Relaxed structures from a DFT study of these cases:
- an O vacancy near the interface of amorphous SiO2 on amorphous InGaZnO4
- an O vacancy with added NH near the interface of amorphous SiO2 on amorphous InGaZnO4

They can include metastable forms and reference structures, such as a clean host or a free molecule. Learned potentials proposed many of the starting structures, and made any amorphous part.

A periodic cell (Ga20HIn20NO149Si35Zn20, charge +2), relaxed in HSE06:
246
Lattice="11 0 0 0 11 0 0 0 26.3236" pbc="T T T"
O 4.737 10.317 0.048
Si 9.314 10.091 0.082
O 7.624 9.987 0.191
O 9.787 0.549 0.415
O 6.723 1.91 0.435
Zn 8.86 2.142 0.5
Zn 0.456 5.823 0.529
O 1.56 7.507 0.519
O 4.653 3.772 0.575
Ga 6.26 0.168 0.711
O 2.149 2.521 0.706
O 2.103 10.444 0.817
In 5.396 5.813 0.9
O 9.555 6.054 0.984
O 6.656 7.461 1.099
O 10.002 9.055 1.155
In 8.623 7.604 1.842
Zn 3.012 3.881 1.941
Ga 0.902 8.765 1.873
O 9.079 3.256 2.07
In 1.876 1.035 2.162
O 1.067 4.771 2.168
O 6.004 10.826 2.481
O 4.303 5.446 2.669
Zn 4.562 9.438 2.676
Ga 10.683 3.658 2.805
O 2.676 8.5 2.84
O 10.954 7.55 3.104
O 0.689 10.288 3.136
O 5.969 2.876 3.209
O 0.452 2.071 3.312
Zn 7.823 2.528 3.265
O 3.134 2.539 3.406
O 3.466 10.971 3.355
O 8.121 8.572 3.609
Zn 3.648 7.025 3.703
Ga 5.528 4.547 3.798
Zn 0.795 5.951 3.81
Zn 7.403 10.343 3.793
O 6.984 5.666 3.895
In 4.99 1.244 4.024
O 8.488 0.937 4.143
Ga 2.201 9.882 4.133
O 5.091 8.281 4.253
O 10.289 4.62 4.412
In 10.564 0.662 4.576
Zn 6.809 7.459 4.759
In 9.904 8.232 4.757
O 2.368 6.232 4.955
Ga 2.448 2.207 5.096
In 8.365 4.994 5.34
O 6.197 10.95 5.27
O 1.609 0.575 5.413
O 4.727 4.621 5.45
O 7.234 3.265 5.649
O 2.56 9.107 5.723
O 10.048 9.998 5.713
O 8.556 7.007 5.846
O 4.091 1.782 5.911
Zn 5.046 9.402 5.934
O 1.742 3.635 6.029
In 7.872 1.299 6.249
O 10.045 1.931 6.217
Zn 10.803 3.722 6.176
Ga 3.067 4.949 6.238
O 0.156 7.203 6.161
Ga 1.919 7.55 6.41
Ga 5.605 3.599 6.783
O 6.119 8.001 6.952
O 9.432 4.855 7.27
In 1.964 10.581 7.262
O 3.091 6.474 7.417
O 6.063 1.891 7.548
Ga 9.921 6.72 7.468
Zn 9.841 9.997 7.625
O 4.21 10.141 7.588
Ga 4.481 0.975 7.654
O 3.844 3.972 7.749
O 6.5 4.974 7.742
O 7.842 10.688 7.777
Zn 5.249 6.527 7.971
Ga 7.388 8.841 7.964
Zn 10.417 1.788 8.219
O 1.613 8.733 8.229
O 8.521 2.273 8.335
O 9.134 8.237 8.276
O 0.238 0.05 8.399
O 2.769 1.276 8.398
Ga 2.506 3.081 8.605
Ga 7.936 4.059 8.561
O 0.669 3.301 8.774
O 0.333 6.229 8.767
Ga 6.988 1.244 9.138
In 2.183 7.078 9.323
Ga 10.813 4.707 9.623
O 4.301 7.379 9.623
O 5.119 0.635 9.657
O 6.759 8.876 9.717
In 4.725 9.553 9.7
O 6.75 3.139 9.868
O 8.986 4.846 9.91
Zn 0.97 9.66 9.954
O 3.302 3.152 10.358
O 7.769 0.562 10.678
O 2.886 10.096 10.746
Zn 5.226 3.879 10.789
In 8.408 9.552 10.843
In 3.253 1.112 10.89
O 6.393 5.788 10.908
O 10.393 10.211 10.901
O 1.502 7.926 11.132
O 0.535 4.948 11.324
Ga 5.062 6.916 11.303
O 9.899 2.369 11.391
Ga 8.139 5.678 11.371
In 7.872 2.476 11.524
Zn 2.224 4.071 11.677
O 3.927 5.319 11.667
Ga 10.725 0.798 11.815
O 9.067 7.2 11.756
O 1.406 1.563 11.941
O 4.846 8.61 12.017
O 5.915 2.638 12.355
In 0.2 6.893 12.396
Zn 10.351 3.842 12.618
O 8.184 4.291 12.629
In 2.753 8.897 12.765
O 7.677 9.469 12.78
O 3.739 1.315 12.986
N 4.381 5.8 12.989
H 5.148 5.215 13.298
O 10.041 0.07 13.439
O 6.053 0.194 13.485
Si 5.25 1.611 13.478
Ga 5.843 9.291 13.5
O 2.353 4.167 13.613
O 2.088 6.909 13.556
Zn 8.605 7.945 13.591
Zn 8.037 0.141 13.747
O 10.381 5.496 13.729
O 10.488 8.411 13.722
O 1.457 10.178 13.768
In 1.961 1.973 13.992
O 10.943 2.694 14.141
Si 2.943 5.623 14.058
O 8.341 1.996 14.241
Si 10.929 9.891 14.182
In 7.006 3.654 14.425
O 6.756 7.968 14.524
O 4.17 9.291 14.464
O 5.413 2.438 14.823
O 6.311 5.415 14.998
Si 9.673 2.475 15.082
Si 9.837 5.448 15.227
O 8.668 6.576 15.384
O 9.103 3.986 15.517
Si 7.017 6.73 15.537
O 3.405 5.684 15.587
O 10.444 10.027 15.733
O 2.196 1.924 15.95
Si 4.189 9.694 16.06
O 0.061 5.627 16.214
O 5.508 10.619 16.228
O 9.954 1.538 16.338
O 2.87 10.463 16.549
O 8.01 10.844 16.508
Si 9.62 10.99 16.732
O 4.413 8.411 16.988
O 4.482 3.765 17.069
Si 3.587 5.095 17.097
O 6.672 7.064 17.059
Si 2.551 0.949 17.156
Si 6.592 0.219 17.253
O 6.381 1.82 17.414
O 2.096 4.857 17.688
Si 0.599 5.468 17.72
Si 5.318 7.424 17.883
O 3.859 1.418 18.001
Si 5.015 2.537 17.967
O 4.393 6.12 18.054
O 1.348 0.88 18.223
O 10.028 10.695 18.245
O 0.597 6.971 18.311
O 10.582 4.512 18.525
O 6.507 10.544 18.712
Si 0.019 0.674 19.093
O 10.155 2.023 19.295
O 5.838 8.076 19.269
O 5.381 3.09 19.44
O 2.624 8.108 19.598
Si 1.185 7.381 19.748
Si 10.362 3.533 19.794
Si 5.915 9.594 19.876
O 4.381 9.929 20.279
O 0.384 0.033 20.511
O 3.146 3.999 20.454
O 0.209 8.402 20.525
O 1.378 6.021 20.579
O 0.678 3.514 20.709
Si 4.723 3.833 20.7
O 9.101 4.045 20.681
O 5.302 5.333 20.891
Si 3.374 8.811 20.856
Si 1.801 4.569 21.113
O 6.752 9.767 21.232
Si 0.676 9.711 21.373
O 4.098 7.643 21.717
O 2.246 9.556 21.737
O 4.966 2.981 22.044
Si 5.048 6.392 22.082
Si 8.822 3.949 22.27
O 6.503 6.959 22.433
O 7.54 3.03 22.557
O 1.941 4.722 22.704
O 8.933 8.033 22.824
O 10.881 9.8 22.752
Si 6.793 10.358 22.758
O 6.103 0.814 22.866
Si 6.118 2.408 23.01
O 10.172 3.419 22.976
O 8.562 5.406 22.978
O 8.376 10.6 23.05
Si 7.892 6.873 23.203
O 4.389 5.573 23.344
Si 9.461 9.465 23.393
O 6.14 9.366 23.831
Si 2.941 5.065 23.904
O 5.777 2.849 24.536
Si 10.574 3.461 24.542
O 2.377 6.341 24.745
O 0.735 2.375 24.808
O 2.984 3.7 24.791
O 7.622 6.914 24.813
O 9.67 9.414 24.985
O 2.968 0.925 25.119
O 10.891 4.946 25.148
O 2.823 9.095 25.074
O 9.13 3.197 25.274
Si 2.241 2.378 25.41
In 8.707 5.268 25.639
In 6.218 8.444 25.605
Si 2.759 7.589 25.706
Si 3.141 10.484 25.887
Si 5.95 3.219 26.094
O 4.313 7.304 26.187
O 6.872 4.56 26.306

A periodic cell (Ga20HIn20NO149Si35Zn20, charge +1, net moment 1 μB), relaxed in HSE06:
246
Lattice="11 0 0 0 11 0 0 0 26.3236" pbc="T T T"
O 4.749 10.318 0.014
Si 9.314 10.091 0.086
O 7.624 9.983 0.168
O 9.766 0.555 0.429
O 6.718 1.913 0.417
O 1.548 7.502 0.51
Zn 8.841 2.152 0.571
O 4.646 3.774 0.572
Zn 0.44 5.814 0.567
Ga 6.267 0.171 0.69
O 2.156 2.509 0.707
O 2.12 10.452 0.795
In 5.392 5.815 0.906
O 9.534 6.044 0.996
O 6.656 7.463 1.107
O 9.995 9.046 1.152
Zn 2.994 3.886 1.945
In 8.623 7.603 1.865
Ga 0.905 8.737 1.889
In 1.875 1.018 2.163
O 9.058 3.231 2.159
O 1.052 4.751 2.184
O 6.014 10.814 2.451
O 4.296 5.439 2.66
Zn 4.567 9.42 2.662
Ga 10.686 3.63 2.845
O 2.675 8.485 2.827
O 10.955 7.503 3.085
O 0.71 10.279 3.103
O 5.984 2.872 3.181
O 0.459 2.043 3.329
O 3.472 10.957 3.323
O 3.127 2.547 3.405
Zn 7.839 2.507 3.416
O 8.156 8.575 3.636
Zn 3.639 7.021 3.723
Ga 5.525 4.539 3.775
Zn 7.381 10.322 3.796
O 6.985 5.648 3.898
Zn 0.798 5.925 3.872
In 4.99 1.241 3.968
Ga 2.205 9.872 4.134
O 8.533 0.858 4.197
O 5.107 8.263 4.205
O 10.332 4.555 4.472
In 10.61 0.626 4.613
Zn 6.819 7.445 4.789
In 9.946 8.182 4.768
O 2.396 6.18 4.95
Ga 2.488 2.22 5.113
O 6.147 10.947 5.22
In 8.39 4.976 5.322
O 1.699 0.567 5.379
O 4.728 4.6 5.436
O 7.275 3.206 5.594
O 2.592 9.046 5.694
O 10.495 9.868 5.719
O 8.584 6.979 5.815
O 4.184 1.902 5.868
Zn 5.029 9.392 5.893
O 0.196 7.047 6.124
O 1.801 3.591 6.173
In 7.891 1.249 6.293
O 10.076 1.863 6.276
Zn 10.821 3.662 6.283
Ga 3.103 4.955 6.259
Ga 1.92 7.534 6.492
Ga 5.606 3.523 6.698
O 6.175 7.984 6.833
In 1.931 10.494 7.231
O 9.397 4.811 7.261
O 3.157 6.432 7.404
O 6.064 1.824 7.52
Ga 9.996 6.641 7.49
O 4.212 10.157 7.526
O 8.069 10.515 7.458
Ga 4.425 0.981 7.581
Zn 9.946 9.861 7.578
O 6.459 4.935 7.682
O 3.912 3.909 7.88
Zn 5.267 6.626 7.946
Ga 7.466 8.797 7.855
O 2.688 1.263 8.179
O 1.621 8.607 8.186
Zn 10.329 1.673 8.298
O 9.179 8.131 8.251
O 8.439 2.256 8.371
O 0.254 10.966 8.444
Ga 2.375 3.02 8.514
Ga 7.918 4.072 8.514
O 0.54 3.251 8.743
O 0.372 6.139 8.762
Ga 6.765 1.436 9.242
In 2.276 6.968 9.4
O 4.393 7.608 9.473
O 4.989 0.71 9.637
O 6.809 9.056 9.567
Ga 10.758 4.673 9.659
In 4.73 9.62 9.667
O 6.571 3.248 9.845
Zn 4.845 4.192 9.836
O 8.914 4.831 9.9
Zn 0.924 9.633 9.974
O 3.126 3.046 10.284
O 3.438 5.596 10.595
O 7.635 0.675 10.662
O 6.267 5.88 10.701
O 2.844 10.127 10.731
In 8.34 9.687 10.785
O 10.316 10.279 10.896
In 3.184 1.123 10.986
O 1.405 7.976 11.111
Ga 7.974 5.731 11.291
Ga 4.798 6.786 11.254
O 9.788 2.389 11.439
O 0.444 4.935 11.358
In 7.754 2.609 11.517
Zn 2.297 4.301 11.529
O 9.002 7.182 11.703
Ga 10.643 0.831 11.869
O 1.332 1.523 12.013
O 4.751 8.555 12.011
In 0.123 6.899 12.365
O 5.974 2.563 12.553
Zn 10.259 3.887 12.632
O 8.074 4.401 12.613
In 2.694 8.919 12.719
O 7.592 9.499 12.706
O 3.706 1.289 13.045
N 4.505 6.03 13.155
O 9.963 0.062 13.474
O 2.507 4.216 13.466
O 2.077 6.912 13.505
Zn 8.528 7.961 13.473
Ga 5.78 9.233 13.467
O 5.983 0.119 13.612
Si 5.211 1.553 13.592
Zn 7.961 0.172 13.729
O 10.394 8.399 13.71
O 10.328 5.532 13.756
H 5.317 5.932 13.79
O 1.389 10.121 13.771
In 1.937 2.099 13.972
Si 2.98 5.674 14.023
O 10.896 2.743 14.152
Si 10.863 9.868 14.185
O 8.289 2.031 14.264
In 6.863 3.636 14.364
O 6.759 7.894 14.449
O 4.136 9.234 14.493
O 5.322 2.376 14.948
Si 9.622 2.508 15.095
O 6.331 5.403 15.12
Si 9.812 5.46 15.264
O 8.679 6.601 15.513
O 9.077 4.009 15.554
O 3.314 5.665 15.594
Si 7.046 6.749 15.576
O 10.407 10.005 15.748
O 2.165 2.02 15.938
Si 4.133 9.706 16.062
O 0.073 5.608 16.221
O 9.923 1.536 16.328
O 5.471 10.589 16.283
O 2.826 10.535 16.485
O 7.98 10.836 16.534
Si 9.591 10.992 16.726
O 6.61 7.207 17.042
Si 2.519 1.012 17.114
O 4.472 3.787 17.081
Si 3.557 5.1 17.1
O 4.28 8.451 17.053
Si 6.565 0.211 17.276
O 6.365 1.811 17.446
O 2.085 4.854 17.737
Si 0.589 5.467 17.73
Si 5.249 7.473 17.883
O 3.823 1.444 17.987
Si 4.996 2.545 17.959
O 4.377 6.133 18.037
O 1.316 0.93 18.188
O 10.011 10.71 18.244
O 0.59 6.973 18.32
O 10.563 4.528 18.549
O 6.49 10.55 18.747
Si 0.007 0.693 19.074
O 10.134 2.033 19.313
O 5.776 8.087 19.289
O 5.356 3.093 19.44
O 2.614 8.108 19.622
Si 10.344 3.541 19.809
Si 1.171 7.386 19.756
Si 5.886 9.601 19.897
O 4.359 9.947 20.324
O 0.407 0.043 20.482
O 3.126 4.008 20.464
O 0.191 8.413 20.52
O 1.354 6.032 20.601
O 0.658 3.521 20.73
Si 4.704 3.838 20.697
O 9.088 4.051 20.706
O 5.284 5.338 20.892
Si 3.358 8.814 20.882
Si 1.783 4.578 21.123
O 6.737 9.758 21.248
Si 0.661 9.726 21.36
O 4.087 7.646 21.743
O 2.221 9.549 21.758
O 4.953 2.984 22.04
Si 5.039 6.392 22.089
Si 8.809 3.949 22.294
O 6.5 6.951 22.433
O 7.524 3.032 22.572
O 1.931 4.725 22.714
O 10.847 9.836 22.726
O 8.925 8.039 22.835
Si 6.768 10.354 22.77
O 6.08 0.814 22.871
Si 6.098 2.408 23.012
O 10.149 3.41 23.009
O 8.556 5.408 23.003
O 8.347 10.603 23.073
Si 7.884 6.879 23.215
O 4.386 5.565 23.348
Si 9.448 9.479 23.397
O 6.115 9.356 23.832
Si 2.936 5.064 23.91
O 5.753 2.854 24.533
Si 10.565 3.454 24.574
O 2.376 6.345 24.741
O 0.732 2.37 24.817
O 2.976 3.7 24.794
O 7.613 6.924 24.822
O 9.692 9.432 24.983
O 2.975 0.929 25.097
O 2.824 9.092 25.062
O 10.889 4.944 25.165
O 9.133 3.192 25.326
Si 2.242 2.373 25.413
In 8.701 5.272 25.643
In 6.204 8.449 25.617
Si 2.752 7.59 25.706
Si 3.149 10.486 25.867
Si 5.941 3.222 26.091
O 4.305 7.306 26.192
O 6.861 4.566 26.292

A periodic cell (Ga20HIn20NO149Si35Zn20), relaxed in HSE06:
246
Lattice="11 0 0 0 11 0 0 0 26.3236" pbc="T T T"
Si 9.318 10.08 0.093
O 7.628 9.967 0.176
O 9.759 0.552 0.404
O 6.723 1.899 0.412
O 1.559 7.499 0.525
Zn 8.85 2.155 0.591
O 4.654 3.762 0.562
Zn 0.436 5.808 0.599
Ga 6.283 0.16 0.721
O 2.18 2.509 0.725
O 2.167 10.466 0.817
In 5.394 5.801 0.915
O 9.528 6.054 0.991
O 6.647 7.459 1.113
O 9.998 9.047 1.169
In 8.615 7.606 1.869
Ga 0.936 8.712 1.93
Zn 2.997 3.877 1.988
In 1.918 1.009 2.202
O 9.052 3.221 2.184
O 1.048 4.73 2.195
O 6.05 10.771 2.479
O 4.322 5.405 2.675
Zn 4.62 9.38 2.752
Ga 10.691 3.601 2.868
O 2.728 8.462 2.853
O 10.98 7.478 3.093
O 0.757 10.25 3.119
O 5.993 2.825 3.192
O 0.439 1.994 3.305
O 3.122 2.53 3.447
O 3.517 10.935 3.363
Zn 7.859 2.488 3.473
O 8.166 8.544 3.652
Ga 5.55 4.497 3.797
Zn 3.666 6.986 3.764
O 7.014 5.598 3.93
Zn 0.802 5.896 3.913
Zn 7.415 10.294 3.856
In 5.043 1.192 4.027
O 8.557 0.833 4.239
Ga 2.241 9.851 4.17
O 5.145 8.204 4.288
O 10.359 4.513 4.503
In 10.639 0.613 4.651
In 9.953 8.156 4.775
O 2.421 6.124 4.945
Zn 6.846 7.387 4.859
Ga 2.562 2.192 5.181
O 6.172 10.878 5.274
O 1.738 0.55 5.401
In 8.408 4.932 5.383
O 4.759 4.56 5.458
O 7.299 3.151 5.59
O 2.63 9.006 5.718
O 10.549 9.832 5.713
O 8.593 6.946 5.823
O 4.258 1.866 5.911
Zn 5.068 9.305 6
O 0.192 7.008 6.103
O 10.108 1.853 6.307
O 1.87 3.549 6.267
Zn 10.872 3.646 6.333
Ga 3.154 4.969 6.296
In 7.932 1.243 6.36
Ga 1.893 7.52 6.526
Ga 5.646 3.509 6.742
O 6.245 7.948 6.984
O 9.454 4.78 7.283
In 2.007 10.475 7.262
O 3.001 6.374 7.453
Ga 10.02 6.617 7.509
O 8.186 10.51 7.458
O 6.13 1.826 7.611
Zn 10.05 9.815 7.591
O 4.252 10.139 7.583
Ga 4.505 0.959 7.66
O 6.596 4.896 7.669
O 3.994 3.88 7.899
Ga 7.538 8.852 7.912
O 2.743 1.254 8.174
O 1.585 8.611 8.185
Zn 10.36 1.646 8.339
O 9.227 8.117 8.258
Ga 2.389 3.012 8.45
Zn 5.724 6.626 8.406
O 0.316 10.973 8.45
O 8.484 2.222 8.45
Ga 7.966 4.023 8.6
O 0.557 3.245 8.743
O 0.375 6.151 8.783
Ga 6.806 1.483 9.406
In 2.302 6.962 9.405
O 4.354 7.637 9.518
O 6.862 9.134 9.617
O 5.026 0.711 9.689
Ga 10.788 4.673 9.66
Zn 4.819 4.077 9.817
In 4.76 9.615 9.758
O 6.619 3.305 9.928
O 8.957 4.887 9.918
Zn 0.919 9.641 9.988
O 3.108 3.011 10.247
O 6.326 6.16 10.396
O 3.51 5.54 10.566
O 2.836 10.132 10.745
O 7.661 0.723 10.843
In 8.352 9.698 10.924
O 10.31 10.349 10.869
In 3.156 1.122 11.007
O 1.398 7.988 11.094
Ga 7.946 5.835 11.204
O 0.529 4.97 11.33
Ga 4.804 6.732 11.312
O 9.779 2.501 11.444
Zn 2.361 4.283 11.513
O 8.985 7.271 11.68
In 7.751 2.653 11.81
Ga 10.601 0.897 11.862
O 1.296 1.594 12.005
O 4.772 8.562 12.029
O 5.734 2.503 12.355
In 0.131 6.915 12.353
Zn 10.547 3.847 12.622
O 7.64 4.626 12.563
In 2.701 8.921 12.717
O 7.594 9.489 12.849
O 3.627 1.139 13.075
N 4.665 5.873 13.146
O 9.95 0.054 13.433
O 2.513 4.194 13.444
O 2.141 6.882 13.425
Si 5.135 1.55 13.549
Zn 8.515 7.886 13.54
Ga 5.769 9.239 13.514
O 5.956 0.151 13.676
O 10.257 5.505 13.667
H 5.149 6.564 13.724
O 10.402 8.392 13.701
Zn 7.937 0.213 13.789
O 1.381 10.124 13.762
In 5.968 4.226 13.873
Si 3.09 5.659 13.929
In 1.928 2.075 13.998
O 8.254 2.11 14.019
O 10.883 2.709 14.159
Si 10.849 9.875 14.157
O 6.631 7.743 14.405
O 4.106 9.216 14.513
O 5.14 2.549 14.786
Si 9.493 2.559 14.987
Si 9.778 5.461 15.206
O 8.674 6.66 15.414
O 6.392 5.301 15.525
O 3.373 5.666 15.523
O 9.114 4.034 15.555
Si 7.03 6.728 15.636
O 10.373 10.024 15.717
O 2.123 2.007 15.968
Si 4.079 9.693 16.078
O 9.749 1.55 16.218
O 0.046 5.7 16.158
O 5.4 10.598 16.285
O 2.768 10.516 16.505
O 7.909 10.793 16.477
Si 9.519 0.015 16.66
Si 3.581 5.13 17.04
Si 2.484 0.998 17.136
O 4.384 3.752 17.077
O 6.674 7.4 17.055
O 4.245 8.457 17.088
Si 6.521 0.202 17.253
O 6.313 1.797 17.406
O 2.091 4.965 17.673
Si 0.577 5.525 17.658
Si 4.96 2.537 17.942
Si 5.278 7.504 17.876
O 3.794 1.421 18.007
O 4.464 6.122 17.974
O 1.282 0.917 18.212
O 9.935 10.766 18.189
O 0.554 7.012 18.304
O 10.587 4.559 18.504
O 6.475 10.547 18.731
Si 10.939 0.709 19.049
O 10.104 2.072 19.284
O 5.749 8.091 19.318
O 5.346 3.096 19.419
O 2.597 8.124 19.608
Si 1.157 7.394 19.736
Si 10.346 3.581 19.765
Si 5.875 9.613 19.895
O 4.349 9.968 20.326
O 0.293 0.036 20.463
O 3.121 3.997 20.464
O 0.173 8.404 20.521
O 1.363 6.039 20.578
O 0.652 3.535 20.699
Si 4.704 3.846 20.677
O 9.108 4.097 20.694
O 5.256 5.359 20.868
Si 3.338 8.837 20.865
Si 1.778 4.584 21.107
O 6.733 9.779 21.243
Si 0.621 9.734 21.341
O 4.059 7.668 21.739
O 2.192 9.594 21.716
O 4.981 3.005 22.025
Si 5.015 6.409 22.07
Si 8.826 3.963 22.279
O 6.481 6.953 22.421
O 7.551 3.025 22.547
O 1.917 4.734 22.702
O 10.837 9.824 22.727
O 8.905 8.038 22.835
Si 6.766 10.361 22.77
O 6.086 0.824 22.87
Si 6.12 2.421 23
O 10.161 3.43 23.012
O 8.543 5.412 23
O 8.345 10.603 23.082
Si 7.86 6.88 23.212
O 4.367 5.577 23.328
Si 9.44 9.471 23.405
O 6.115 9.355 23.826
Si 2.92 5.076 23.901
O 5.783 2.872 24.521
Si 10.57 3.461 24.582
O 2.367 6.362 24.732
O 0.74 2.38 24.835
O 2.97 3.714 24.792
O 7.588 6.919 24.818
O 9.689 9.411 24.989
O 2.986 0.939 25.103
O 2.834 9.099 25.078
O 10.891 4.952 25.174
O 9.141 3.193 25.334
Si 2.252 2.383 25.431
In 8.7 5.277 25.64
In 6.19 8.456 25.624
Si 2.755 7.593 25.713
Si 3.174 10.498 25.878
Si 5.954 3.215 26.09
O 4.307 7.291 26.187
O 6.875 4.558 26.306
O 4.78 10.325 26.316
